Relaxed structures: LaAl0.25Lu0.75O3/KNb0.5Sb0.5O3 on KNb0.5Sb0.5O3(001)

Each layer is strained to the substrate's lattice, and an alloy is one ordered cell. In a superlattice, the layers' middles were held while the interfaces relaxed.

Bulk LaAl0.25Lu0.75O3, strained in its (001) plane, started from a⁻a⁻c⁺ tilts (LaAl0.25Lu0.75O3), relaxed in r2SCAN:
{"group": "P-1", "cell": {"a": 5.629, "b": 5.629, "c": 8.467, "alpha": 90.02, "beta": 90.5, "gamma": 90.0}, "sites": [["Al", "1a", 0, 0, 0], ["La", "2i", 0.0111, 0.4591, 0.2364], ["La", "2i", 0.4852, 0.965, 0.2378], ["Lu", "1b", 0, 0, 0.5], ["Lu", "1e", 0.5, 0.5, 0], ["Lu", "1h", 0.5, 0.5, 0.5], ["O", "2i", 0.0984, 0.9716, 0.7649], ["O", "2i", 0.1874, 0.6889, 0.4331], ["O", "2i", 0.1964, 0.7303, 0.046], ["O", "2i", 0.2649, 0.1996, 0.046], ["O", "2i", 0.3106, 0.1885, 0.4316], ["O", "2i", 0.4014, 0.47, 0.7519]]}

Bulk LaAl0.25Lu0.75O3, strained in its (001) plane, started from a⁻a⁻c⁻ tilts (LaAl0.25Lu0.75O3), relaxed in r2SCAN:
{"group": "P-1", "cell": {"a": 5.629, "b": 5.629, "c": 8.467, "alpha": 90.01, "beta": 90.5, "gamma": 90.0}, "sites": [["Al", "1a", 0, 0, 0], ["La", "2i", 0.0111, 0.4591, 0.2364], ["La", "2i", 0.4852, 0.965, 0.2378], ["Lu", "1b", 0, 0, 0.5], ["Lu", "1e", 0.5, 0.5, 0], ["Lu", "1h", 0.5, 0.5, 0.5], ["O", "2i", 0.0984, 0.9716, 0.7649], ["O", "2i", 0.1874, 0.6889, 0.4331], ["O", "2i", 0.1965, 0.7303, 0.046], ["O", "2i", 0.2648, 0.1996, 0.046], ["O", "2i", 0.3107, 0.1885, 0.4316], ["O", "2i", 0.4014, 0.47, 0.7519]]}

A superlattice of the two layers (3 Al, 11 K, 13 La, 10 Lu, 6 Nb, 72 O and 5 Sb atoms), relaxed in r2SCAN:
120
Lattice="5.629 0 0 0 5.629 0 0.2387 -0.0093 49.3896" pbc="T T T"
O 0.118 0.019 1.948
O 2.714 2.821 2.102
K 5.609 2.789 2.067
K 2.807 5.609 2.075
O 1.402 1.39 4.032
O 4.233 1.395 3.956
Nb 2.799 2.808 3.989
O 1.395 4.227 4.029
O 4.234 4.229 3.953
Sb 5.632 5.624 4.002
O 5.609 -0.001 5.98
O 2.829 2.815 5.994
K 5.624 2.812 5.986
K 2.817 5.626 5.986
Nb 5.629 0 7.954
O 1.407 1.407 7.954
O 4.222 1.407 7.954
Sb 2.814 2.814 7.954
O 1.407 4.222 7.954
O 4.222 4.222 7.954
K 2.814 0 9.942
O 5.629 0 9.942
O 2.814 2.814 9.943
K 5.629 2.815 9.943
Sb 5.629 0 11.931
O 1.407 1.407 11.931
O 4.221 1.407 11.931
Nb 2.814 2.814 11.931
O 1.407 4.222 11.931
O 4.221 4.222 11.931
K 2.814 0 13.92
O 5.628 0 13.92
O 2.814 2.815 13.919
K 5.629 2.814 13.919
Nb 5.629 -0.002 15.906
O 1.391 1.404 15.887
O 4.212 1.405 15.933
Sb 2.801 2.814 15.9
O 1.391 4.223 15.884
O 4.211 4.223 15.931
K 2.792 0.002 17.871
O 2.708 2.818 17.875
K 5.618 2.812 17.891
O 5.686 5.622 17.925
O 4.168 1.391 19.768
O 4.173 4.233 19.789
Sb 5.591 0.004 19.916
Nb 2.839 2.825 19.877
O 1.415 1.365 20.063
O 1.425 4.272 20.068
O 5.275 -0.001 21.838
O 3.003 2.763 21.786
K 5.672 2.846 22.032
La 2.748 0.08 22.064
O 1.598 4.488 23.689
O 1.374 1.346 23.752
Lu 2.891 2.8 23.977
Al 0.162 5.606 24.139
O 4.307 1.157 24.281
O 4.567 4.184 24.364
La 2.968 5.475 25.942
O 0.593 0.122 26.024
La 5.665 2.637 25.957
O 2.365 2.998 26.079
O 3.937 1.039 27.632
O 4.705 3.829 27.683
Lu 5.699 0.003 28.236
Lu 2.907 2.82 28.219
O 1.173 1.723 28.806
O 1.814 4.542 28.822
La 2.808 0.201 30.44
O 3.464 2.643 30.36
La 0.155 3.046 30.438
O 5.154 5.47 30.468
O 1.194 1.515 32.067
O 1.579 4.502 32.067
Al 5.72 -0.004 32.457
Lu 2.906 2.811 32.457
O 4.233 1.12 32.846
O 4.618 4.107 32.846
O 0.663 0.156 34.447
La 5.675 2.58 34.458
La 3.007 5.427 34.469
O 2.369 2.979 34.557
O 4.004 1.056 36.111
O 4.697 3.873 36.123
Lu 5.757 -0.005 36.69
Lu 2.943 2.81 36.69
O 1.188 1.746 37.257
O 1.882 4.563 37.269
O 3.516 2.64 38.823
La 2.879 0.192 38.91
La 0.21 3.039 38.921
O 5.223 5.463 38.933
O 1.264 1.512 40.521
O 1.643 4.497 40.519
Al 5.777 -0.005 40.887
Lu 2.976 2.81 40.89
O 4.292 1.12 41.276
O 4.676 4.107 41.289
O 0.7 0.141 42.834
La 5.748 2.583 42.873
La 3.038 5.433 42.877
O 2.444 2.982 42.973
O 4.065 1.039 44.51
O 4.853 3.793 44.634
Lu 5.839 -0.007 45.027
Lu 3.015 2.814 45.078
O 2.013 4.615 45.526
O 1.272 1.733 45.608
La 2.949 0.224 47.225
O 3.529 2.655 47.2
La 5.851 3.03 47.223
O 5.338 5.493 47.229
O 1.746 4.49 48.832
O 1.332 1.517 48.875
Nb 5.764 -0.001 49.384
O 4.205 1.036 49.38
Lu 3.019 2.846 49.369
O 4.823 3.965 49.382
